Relaxed crystal structures

BaSrSi4 (I-4m2), relaxed in r2SCAN:
{"group": "I-4m2", "cell": {"a": 4.56, "c": 14.001}, "sites": [["Ba", "2a", 0, 0, 0], ["Sr", "2c", 0, 0.5, 0.25], ["Si", "4e", 0, 0, 0.4155], ["Si", "4f", 0, 0.5, 0.6678]]}

Ba7NiAl6Si7 (P-6m2), relaxed in r2SCAN:
{"group": "P-6m2", "cell": {"a": 4.28, "c": 36.219}, "sites": [["Ba", "2g", 0, 0, 0.0634], ["Ba", "2g", 0, 0, 0.2115], ["Ba", "2g", 0, 0, 0.3557], ["Ba", "1b", 0, 0, 0.5], ["Ni", "1c", "1/3", "2/3", 0], ["Si", "1e", "2/3", "1/3", 0], ["Al", "2h", "1/3", "2/3", 0.1401], ["Al", "2h", "1/3", "2/3", 0.2834], ["Al", "2h", "1/3", "2/3", 0.4278], ["Si", "2i", "2/3", "1/3", 0.139], ["Si", "2i", "2/3", "1/3", 0.2836], ["Si", "2i", "2/3", "1/3", 0.4278]]}

BaAcGaSi3 (P3m1), relaxed in r2SCAN:
{"group": "P3m1", "cell": {"a": 4.2, "c": 9.831}, "sites": [["Ba", "1a", 0, 0, 0], ["Ac", "1a", 0, 0, 0.4807], ["Si", "1b", "1/3", "2/3", 0.242], ["Si", "1c", "2/3", "1/3", 0.2513], ["Si", "1b", "1/3", "2/3", 0.7172], ["Ga", "1c", "2/3", "1/3", 0.7455]]}

Ba3AcGaSi7 (P-6m2), relaxed in r2SCAN:
{"group": "P-6m2", "cell": {"a": 8.329, "c": 4.986}, "sites": [["Ac", "1a", 0, 0, 0], ["Ba", "3j", 0.5028, 0.4972, 0], ["Ga", "1d", "1/3", "2/3", 0.5], ["Si", "1f", "2/3", "1/3", 0.5], ["Si", "3k", 0.1628, 0.8372, 0.5], ["Si", "3k", 0.8344, 0.1656, 0.5]]}

BaCaSi4 (P-3m1), relaxed in r2SCAN:
{"group": "P-3m1", "cell": {"a": 3.974, "c": 10.247}, "sites": [["Ba", "1a", 0, 0, 0], ["Ca", "1b", 0, 0, 0.5], ["Si", "2d", "1/3", "2/3", 0.2293], ["Si", "2d", "1/3", "2/3", 0.6966]]}

Ba9NiCu2Si15 (P-62m), relaxed in r2SCAN:
{"group": "P-62m", "cell": {"a": 7.131, "c": 15.326}, "sites": [["Ba", "6i", 0.6633, 0, 0.1651], ["Ba", "3g", 0.6545, 0, 0.5], ["Ni", "1a", 0, 0, 0], ["Cu", "2e", 0, 0, 0.3342], ["Si", "2c", "1/3", "2/3", 0], ["Si", "3f", 0.3198, 0, 0], ["Si", "4h", "1/3", "2/3", 0.3294], ["Si", "6i", 0.327, 0, 0.3346]]}

BaSrSi4 (P-3m1), no spin, relaxed in r2SCAN:
{"group": "P-3m1", "cell": {"a": 4.018, "c": 10.518}, "sites": [["Ba", "1a", 0, 0, 0], ["Sr", "1b", 0, 0, 0.5], ["Si", "2d", "1/3", "2/3", 0.2223], ["Si", "2d", "1/3", "2/3", 0.7067]]}
